Relaxed structures: I-42d CuGaS2(101) on Fm-3m Na2Se(110)

3 cells of CuGaS2(101) on 3 of Na2Se(110), with [11-1] along [001]; the film is strained by +4.7% and −1.5% in the plane and −1.0% along its normal. The learned potential PET-MAD placed the film on the substrate, for up to three pairs of terminations. DFT then relaxed up to 6 Å on each side of the interface, with the rest of the substrate held and the rest of the film rigid, and the same atoms of each slab alone.

The interface (30 Cu, 30 Ga, 48 Na, 60 S and 24 Se atoms), relaxed in r2SCAN+rVV10:
192
Lattice="0 6.7356 0 -14.2883 0 0 0 0 56" pbc="T T F"
Na -14.284 1.824 7.494
Na -9.521 1.824 7.494
Na -4.758 1.824 7.494
Se -11.902 3.365 7.501
Se -7.139 3.365 7.501
Se -2.377 3.365 7.501
Na -14.284 4.904 7.501
Na -9.521 4.904 7.501
Na -4.758 4.904 7.501
Se -9.527 0.001 9.74
Se -4.764 0.001 9.74
Se -0.001 0.001 9.74
Na -11.907 1.697 9.829
Na -7.145 1.697 9.829
Na -2.382 1.697 9.829
Na -11.909 5.037 9.826
Na -7.146 5.037 9.826
Na -2.384 5.037 9.826
Na -9.526 1.684 12.191
Na -4.763 1.684 12.191
Na 0 1.684 12.191
Se -11.907 3.368 12.191
Se -7.144 3.368 12.191
Se -2.381 3.368 12.191
Na -9.526 5.052 12.191
Na -4.763 5.052 12.191
Na 0 5.052 12.191
Se -9.526 0 14.572
Se -4.763 0 14.572
Se 0 0 14.572
Na -11.907 1.684 14.572
Na -7.144 1.684 14.572
Na -2.381 1.684 14.572
Na -11.907 5.052 14.572
Na -7.144 5.052 14.572
Na -2.381 5.052 14.572
Na -9.526 1.684 16.954
Na -4.763 1.684 16.954
Na 0 1.684 16.954
Se -11.907 3.368 16.954
Se -7.144 3.368 16.954
Se -2.381 3.368 16.954
Na -9.526 5.052 16.954
Na -4.763 5.052 16.954
Na 0 5.052 16.954
Se -9.526 0 19.335
Se -4.763 0 19.335
Se 0 0 19.335
Na -11.907 1.684 19.335
Na -7.144 1.684 19.335
Na -2.381 1.684 19.335
Na -11.907 5.052 19.335
Na -7.144 5.052 19.335
Na -2.381 5.052 19.335
Na -14.265 1.766 21.6
Na -9.553 1.814 21.609
Na -0.046 5.043 21.636
Na -4.732 1.681 21.706
Se -2.395 3.342 21.719
Se -11.923 3.412 21.693
Na -9.492 5.047 21.656
Se -7.095 3.397 21.821
Na -4.721 5.03 21.856
Se -9.645 0.124 23.756
Se -0.008 0.108 23.81
Na -11.923 5.325 23.821
Na -2.323 1.538 24.048
Na -7.061 1.594 24.047
Na -12.016 1.86 24.284
Na -2.179 4.866 24.267
Se -4.613 6.465 24.416
Na -7.351 5.19 24.473
Cu -4.684 4.62 25.936
Cu -9.741 0.846 25.989
Cu -0.041 6.022 26.01
S -3.162 2.937 26.172
S -12.498 4.787 26.354
S -7.59 0.644 26.452
Cu -3.74 0.607 26.606
Cu -12.913 2.913 27.435
S -6.385 4.041 27.421
S -1.765 6.167 27.396
S -11.219 1.479 27.466
Cu -8.107 5.503 27.524
Ga -2.233 3.92 27.955
Ga -6.772 1.811 28.134
Ga -11.759 6.01 28.068
S -4.861 0.629 28.637
S -0.386 2.73 28.695
S -9.826 4.96 28.746
Ga -0.797 0.512 29.197
Ga -10.227 2.727 29.209
Ga -5.418 5.196 29.207
S -3.572 3.982 29.823
S -8.297 1.697 29.859
S -13.167 6.159 29.859
Cu -13.599 3.938 30.346
Cu -4.016 1.81 30.406
Cu -8.775 6.229 30.367
S -2.18 0.574 31.018
S -11.693 2.805 30.977
S -6.888 5.075 30.974
Cu -12.124 0.645 31.548
Cu -7.361 2.89 31.548
Cu -2.599 5.135 31.548
S -5.492 1.69 32.154
S -0.729 3.936 32.154
S -10.254 6.181 32.154
Ga -1.182 1.725 32.734
Ga -10.707 3.97 32.734
Ga -5.945 6.215 32.734
S -13.577 0.559 33.327
S -8.814 2.804 33.327
S -4.051 5.049 33.327
Ga -9.29 0.593 33.896
Ga -4.527 2.838 33.896
Ga -14.052 5.083 33.896
S -2.627 1.686 34.507
S -12.153 3.931 34.507
S -7.39 6.177 34.507
Cu -12.601 1.734 35.048
Cu -7.839 3.979 35.048
Cu -3.076 6.224 35.048
S -10.729 0.546 35.675
S -5.966 2.792 35.675
S -1.203 5.037 35.675
Cu -6.387 0.594 36.231
Cu -1.624 2.839 36.231
Cu -11.15 5.084 36.231
S -14.043 1.639 36.837
S -9.28 3.884 36.837
S -4.517 6.13 36.837
Ga -9.733 1.673 37.418
Ga -4.97 3.919 37.418
Ga -0.207 6.164 37.418
S -7.84 0.507 38.01
S -3.077 2.753 38.01
S -12.602 4.998 38.01
Ga -3.553 0.542 38.579
Ga -13.078 2.787 38.579
Ga -8.315 5.032 38.579
S -11.178 1.635 39.191
S -6.416 3.88 39.191
S -1.653 6.126 39.191
Cu -6.864 1.683 39.732
Cu -2.102 3.928 39.732
Cu -11.627 6.173 39.732
S -4.992 0.495 40.358
S -0.229 2.74 40.358
S -9.754 4.986 40.358
Cu -0.65 0.542 40.914
Cu -10.175 2.788 40.914
Cu -5.413 5.033 40.914
S -8.306 1.588 41.52
S -3.543 3.833 41.52
S -13.069 6.078 41.52
Ga -3.996 1.622 42.101
Ga -13.522 3.867 42.101
Ga -8.759 6.113 42.101
S -2.103 0.456 42.694
S -11.628 2.701 42.694
S -6.865 4.947 42.694
Ga -12.104 0.491 43.263
Ga -7.341 2.736 43.263
Ga -2.578 4.981 43.263
S -5.443 1.608 43.87
S -0.68 3.853 43.87
S -10.206 6.099 43.87
Cu -1.106 1.655 44.419
Cu -10.631 3.9 44.419
Cu -5.869 6.145 44.419
S -13.53 0.479 45.046
S -8.768 2.724 45.046
S -4.005 4.97 45.046
Cu -9.327 0.544 45.642
Cu -4.564 2.789 45.642
Cu -14.09 5.034 45.642
S -2.648 1.59 46.122
S -12.174 3.835 46.122
S -7.411 6.08 46.122
Ga -12.548 1.591 46.845
Ga -7.785 3.836 46.845
Ga -3.023 6.081 46.845
Ga -6.011 0.545 47.394
Ga -1.248 2.79 47.394
Ga -10.774 5.035 47.394
S -10.652 0.524 47.518
S -5.889 2.769 47.518
S -1.126 5.014 47.518
S -14.024 1.7 48.526
S -9.262 3.945 48.526
S -4.499 6.19 48.526

The strained slab of I-42d CuGaS2(101) alone (30 Cu, 30 Ga and 60 S atoms), relaxed in r2SCAN+rVV10:
120
Lattice="0 6.7356 0 -14.2883 0 0 0 0 35.84" pbc="T T F"
S -7.5 0.597 6.69
S -2.737 2.842 6.69
S -12.263 5.087 6.691
Cu -9.478 1.163 7.172
Cu -4.715 3.409 7.173
Cu -14.24 5.654 7.173
Cu -3.432 1.092 7.868
Cu -12.957 3.337 7.868
Cu -8.194 5.582 7.868
S -11.307 1.689 8.129
S -6.545 3.934 8.129
S -1.782 6.18 8.129
Ga -6.949 1.648 8.606
Ga -2.186 3.893 8.606
Ga -11.711 6.139 8.606
S -5.02 0.55 9.307
S -0.258 2.795 9.307
S -9.783 5.04 9.307
Ga -0.697 0.575 9.851
Ga -10.223 2.82 9.851
Ga -5.46 5.065 9.851
S -8.324 1.694 10.467
S -3.561 3.939 10.467
S -13.087 6.184 10.466
Cu -4.032 1.752 10.997
Cu -13.557 3.997 10.997
Cu -8.794 6.242 10.997
S -2.15 0.585 11.622
S -11.676 2.83 11.622
S -6.913 5.075 11.622
Cu -12.116 0.651 12.174
Cu -7.353 2.896 12.174
Cu -2.59 5.141 12.174
S -5.483 1.696 12.78
S -0.721 3.941 12.78
S -10.246 6.187 12.78
Ga -1.174 1.73 13.36
Ga -10.699 3.976 13.36
Ga -5.936 6.221 13.36
S -13.569 0.565 13.953
S -8.806 2.81 13.953
S -4.043 5.055 13.953
Ga -9.282 0.599 14.522
Ga -4.519 2.844 14.522
Ga -14.044 5.089 14.522
S -2.619 1.692 15.133
S -12.145 3.937 15.133
S -7.382 6.183 15.133
Cu -12.593 1.74 15.674
Cu -7.831 3.985 15.674
Cu -3.068 6.23 15.674
S -10.72 0.552 16.3
S -5.958 2.797 16.3
S -1.195 5.043 16.3
Cu -6.379 0.599 16.857
Cu -1.616 2.845 16.857
Cu -11.142 5.09 16.857
S -14.035 1.645 17.463
S -9.272 3.89 17.463
S -4.509 6.136 17.463
Ga -9.725 1.679 18.043
Ga -4.962 3.924 18.043
Ga -0.199 6.17 18.043
S -7.832 0.513 18.636
S -3.069 2.759 18.636
S -12.594 5.004 18.636
Ga -3.545 0.548 19.205
Ga -13.07 2.793 19.205
Ga -8.307 5.038 19.205
S -11.17 1.641 19.816
S -6.408 3.886 19.816
S -1.645 6.131 19.816
Cu -6.856 1.689 20.357
Cu -2.093 3.934 20.357
Cu -11.619 6.179 20.357
S -4.983 0.501 20.983
S -0.221 2.746 20.983
S -9.746 4.991 20.983
Cu -0.642 0.548 21.54
Cu -10.167 2.793 21.54
Cu -5.405 5.039 21.54
S -8.298 1.594 22.146
S -3.535 3.839 22.146
S -13.06 6.084 22.146
Ga -3.988 1.628 22.726
Ga -13.514 3.873 22.726
Ga -8.751 6.119 22.726
S -2.095 0.462 23.319
S -11.62 2.707 23.319
S -6.857 4.953 23.319
Ga -12.096 0.497 23.888
Ga -7.333 2.742 23.888
Ga -2.57 4.987 23.888
S -5.435 1.614 24.495
S -0.672 3.859 24.495
S -10.198 6.105 24.495
Cu -1.098 1.661 25.044
Cu -10.623 3.906 25.044
Cu -5.861 6.151 25.044
S -13.522 0.485 25.671
S -8.759 2.73 25.671
S -3.997 4.976 25.671
Cu -9.319 0.549 26.268
Cu -4.556 2.795 26.268
Cu -14.082 5.04 26.268
S -2.64 1.596 26.748
S -12.166 3.841 26.748
S -7.403 6.086 26.748
Ga -12.54 1.597 27.471
Ga -7.777 3.842 27.471
Ga -3.015 6.087 27.471
Ga -6.003 0.551 28.02
Ga -1.24 2.796 28.02
Ga -10.766 5.041 28.02
S -10.644 0.53 28.144
S -5.881 2.775 28.144
S -1.118 5.02 28.144
S -14.016 1.705 29.152
S -9.253 3.951 29.152
S -4.491 6.196 29.152

The interface (30 Cu, 30 Ga, 48 Na, 60 S and 24 Se atoms), relaxed in r2SCAN+rVV10:
192
Lattice="0 6.7356 0 -14.2883 0 0 0 0 56" pbc="T T F"
Na -14.284 1.824 7.496
Na -9.521 1.824 7.496
Na -4.758 1.824 7.496
Se -11.902 3.365 7.503
Se -7.139 3.365 7.503
Se -2.377 3.365 7.503
Na -14.284 4.904 7.503
Na -9.521 4.904 7.503
Na -4.758 4.904 7.503
Se -9.527 0.001 9.743
Se -4.764 0.001 9.743
Se -0.001 0.001 9.743
Na -11.907 1.697 9.831
Na -7.145 1.697 9.831
Na -2.382 1.697 9.831
Na -11.909 5.037 9.828
Na -7.146 5.037 9.828
Na -2.384 5.037 9.828
Na -9.526 1.684 12.193
Na -4.763 1.684 12.193
Na 0 1.684 12.193
Se -11.907 3.368 12.193
Se -7.144 3.368 12.193
Se -2.381 3.368 12.193
Na -9.526 5.052 12.193
Na -4.763 5.052 12.193
Na 0 5.052 12.193
Se -9.526 0 14.574
Se -4.763 0 14.574
Se 0 0 14.574
Na -11.907 1.684 14.574
Na -7.144 1.684 14.574
Na -2.381 1.684 14.574
Na -11.907 5.052 14.574
Na -7.144 5.052 14.574
Na -2.381 5.052 14.574
Na -9.526 1.684 16.956
Na -4.763 1.684 16.956
Na 0 1.684 16.956
Se -11.907 3.368 16.956
Se -7.144 3.368 16.956
Se -2.381 3.368 16.956
Na -9.526 5.052 16.956
Na -4.763 5.052 16.956
Na 0 5.052 16.956
Se -9.526 0 19.337
Se -4.763 0 19.337
Se 0 0 19.337
Na -11.907 1.684 19.337
Na -7.144 1.684 19.337
Na -2.381 1.684 19.337
Na -11.907 5.052 19.337
Na -7.144 5.052 19.337
Na -2.381 5.052 19.337
Na -4.792 1.884 21.501
Na -4.823 5.138 21.639
Na -0.117 1.597 21.722
Se -2.372 3.336 21.711
Se -7.187 3.51 21.746
Na -14.242 4.83 21.67
Na -9.526 5.101 21.74
Na -9.438 1.771 21.754
Se -11.868 3.273 21.826
Se -4.797 0.282 23.648
Na -12.191 1.152 23.873
Na -2.792 4.963 24.05
Na -6.934 1.955 24.189
Se -0.208 6.009 24.156
Se -9.583 0.276 24.302
Na -2.331 1.507 24.308
Na -6.99 5.434 24.449
Na -11.093 4.41 24.635
S -8.604 3.475 25.947
S -13.536 1.76 26.102
S -4.085 5.645 26.349
Ga -9.186 1.274 26.494
Ga -13.885 6.257 26.459
S -7.301 0.107 27.136
S -2.54 2.358 27.121
S -12.071 4.948 27.127
Ga -4.092 3.881 27.642
Ga -7.862 4.701 27.739
Ga -3.004 0.225 27.837
Ga -12.501 2.768 27.776
S -10.623 1.478 28.292
S -1.026 5.9 28.291
S -6.078 3.412 28.534
Cu -1.558 3.69 28.816
Cu -6.421 1.159 28.938
Cu -11.12 6.049 28.896
S -9.288 4.774 29.53
S -4.457 0.203 29.605
S -13.95 2.573 29.553
Cu -0.135 0.355 30.06
Cu -9.676 2.564 30.076
Cu -4.913 4.687 30.073
S -7.825 1.36 30.735
S -2.981 3.591 30.685
S -12.546 5.906 30.702
Ga -3.49 1.395 31.299
Ga -12.997 3.704 31.293
Ga -8.271 5.895 31.264
S -1.59 0.275 31.877
S -11.116 2.52 31.877
S -6.353 4.765 31.877
Ga -11.591 0.309 32.446
Ga -6.829 2.554 32.446
Ga -2.066 4.799 32.446
S -4.929 1.402 33.057
S -0.166 3.647 33.057
S -9.692 5.893 33.057
Cu -0.615 1.45 33.598
Cu -10.14 3.695 33.598
Cu -5.378 5.941 33.598
S -13.03 0.262 34.224
S -8.268 2.507 34.224
S -3.505 4.753 34.224
Cu -8.689 0.309 34.781
Cu -3.926 2.555 34.781
Cu -13.452 4.8 34.781
S -2.056 1.355 35.387
S -11.582 3.6 35.387
S -6.819 5.846 35.387
Ga -12.035 1.389 35.967
Ga -7.272 3.635 35.967
Ga -2.509 5.88 35.967
S -10.141 0.223 36.56
S -5.379 2.469 36.56
S -0.616 4.714 36.56
Ga -5.854 0.258 37.129
Ga -1.092 2.503 37.129
Ga -10.617 4.748 37.129
S -13.48 1.351 37.74
S -8.717 3.596 37.74
S -3.955 5.841 37.74
Cu -9.166 1.399 38.281
Cu -4.403 3.644 38.281
Cu -13.929 5.889 38.281
S -7.293 0.211 38.908
S -2.53 2.456 38.908
S -12.056 4.702 38.908
Cu -2.952 0.258 39.464
Cu -12.477 2.503 39.464
Cu -7.715 4.749 39.464
S -10.608 1.304 40.07
S -5.845 3.549 40.07
S -1.082 5.794 40.07
Ga -6.298 1.338 40.65
Ga -1.535 3.583 40.65
Ga -11.061 5.829 40.65
S -4.404 0.172 41.243
S -13.93 2.417 41.243
S -9.167 4.663 41.243
Ga -0.117 0.207 41.812
Ga -9.643 2.452 41.812
Ga -4.88 4.697 41.812
S -7.743 1.3 42.423
S -2.98 3.545 42.423
S -12.506 5.79 42.423
Cu -3.429 1.348 42.964
Cu -12.955 3.593 42.964
Cu -8.192 5.838 42.964
S -1.556 0.16 43.591
S -11.082 2.405 43.591
S -6.319 4.65 43.591
Cu -11.529 0.224 44.164
Cu -6.767 2.469 44.164
Cu -2.004 4.714 44.164
S -4.879 1.292 44.739
S -0.116 3.538 44.739
S -9.642 5.783 44.739
Ga -0.585 1.346 45.312
Ga -10.111 3.591 45.312
Ga -5.348 5.836 45.312
S -13.013 0.15 45.912
S -8.25 2.395 45.912
S -3.487 4.641 45.912
Ga -8.785 0.191 46.586
Ga -4.023 2.436 46.586
Ga -13.548 4.681 46.586
S -2.074 1.218 47.067
S -11.599 3.463 47.067
S -6.837 5.709 47.067
Cu -11.608 1.142 47.316
Cu -6.846 3.387 47.316
Cu -2.083 5.632 47.316
Cu -5.976 0.699 48
Cu -1.214 2.944 48
Cu -10.739 5.189 48
S -9.924 0.345 48.514
S -5.161 2.59 48.514
S -0.398 4.835 48.514

The strained slab of I-42d CuGaS2(101) alone (30 Cu, 30 Ga and 60 S atoms), relaxed in r2SCAN+rVV10:
120
Lattice="0 6.7356 0 -14.2883 0 0 0 0 35.84" pbc="T T F"
S -13.443 1.309 6.693
S -8.681 3.554 6.692
S -3.917 5.799 6.694
S -7.235 0.195 7.662
S -2.471 2.44 7.662
S -11.997 4.685 7.662
Ga -8.862 1.698 7.835
Ga -4.099 3.942 7.836
Ga -13.624 6.188 7.835
Ga -3.037 0.319 8.327
Ga -12.562 2.564 8.326
Ga -7.8 4.809 8.326
S -10.691 1.339 9.073
S -5.928 3.584 9.073
S -1.165 5.83 9.073
Cu -6.407 1.345 9.466
Cu -1.644 3.59 9.467
Cu -11.17 5.835 9.466
S -4.455 0.28 10.156
S -13.98 2.525 10.155
S -9.217 4.77 10.155
Cu -0.132 0.328 10.713
Cu -9.658 2.574 10.713
Cu -4.895 4.819 10.713
S -7.78 1.374 11.336
S -3.017 3.619 11.336
S -12.543 5.864 11.336
Ga -3.494 1.418 11.903
Ga -13.02 3.663 11.903
Ga -8.257 5.908 11.903
S -1.592 0.279 12.503
S -11.117 2.525 12.503
S -6.354 4.77 12.503
Ga -11.593 0.314 13.072
Ga -6.83 2.559 13.072
Ga -2.067 4.804 13.072
S -4.93 1.407 13.684
S -0.168 3.652 13.684
S -9.693 5.897 13.684
Cu -0.616 1.455 14.225
Cu -10.142 3.7 14.225
Cu -5.379 5.945 14.225
S -13.032 0.267 14.851
S -8.269 2.512 14.851
S -3.506 4.757 14.851
Cu -8.69 0.314 15.407
Cu -3.927 2.559 15.407
Cu -13.453 4.805 15.407
S -2.058 1.36 16.014
S -11.583 3.605 16.014
S -6.82 5.85 16.014
Ga -12.036 1.394 16.594
Ga -7.273 3.639 16.594
Ga -2.511 5.885 16.594
S -10.143 0.228 17.187
S -5.38 2.473 17.187
S -0.617 4.719 17.187
Ga -5.856 0.263 17.756
Ga -1.093 2.508 17.756
Ga -10.619 4.753 17.756
S -13.482 1.356 18.367
S -8.719 3.601 18.367
S -3.956 5.846 18.367
Cu -9.168 1.404 18.908
Cu -4.405 3.649 18.908
Cu -13.93 5.894 18.908
S -7.295 0.216 19.534
S -2.532 2.461 19.534
S -12.057 4.706 19.534
Cu -2.953 0.263 20.091
Cu -12.479 2.508 20.091
Cu -7.716 4.753 20.091
S -10.609 1.309 20.697
S -5.846 3.554 20.697
S -1.083 5.799 20.697
Ga -6.299 1.343 21.277
Ga -1.536 3.588 21.277
Ga -11.062 5.833 21.277
S -4.406 0.177 21.87
S -13.931 2.422 21.87
S -9.169 4.667 21.87
Ga -0.119 0.211 22.439
Ga -9.644 2.457 22.439
Ga -4.882 4.702 22.439
S -7.745 1.305 23.05
S -2.982 3.55 23.05
S -12.507 5.795 23.05
Cu -3.43 1.353 23.591
Cu -12.956 3.598 23.591
Cu -8.193 5.843 23.591
S -1.558 0.165 24.217
S -11.083 2.41 24.217
S -6.32 4.655 24.217
Cu -11.531 0.229 24.791
Cu -6.768 2.474 24.791
Cu -2.005 4.719 24.791
S -4.881 1.297 25.366
S -0.118 3.542 25.366
S -9.643 5.787 25.366
Ga -0.587 1.351 25.939
Ga -10.112 3.596 25.939
Ga -5.349 5.841 25.939
S -13.014 0.155 26.539
S -8.252 2.4 26.539
S -3.489 4.645 26.539
Ga -8.787 0.196 27.213
Ga -4.024 2.441 27.213
Ga -13.55 4.686 27.213
S -2.075 1.223 27.694
S -11.601 3.468 27.694
S -6.838 5.713 27.694
Cu -11.61 1.147 27.943
Cu -6.847 3.392 27.943
Cu -2.084 5.637 27.943
Cu -5.978 0.704 28.627
Cu -1.215 2.949 28.627
Cu -10.74 5.194 28.627
S -9.925 0.35 29.141
S -5.162 2.595 29.141
S -0.4 4.84 29.141
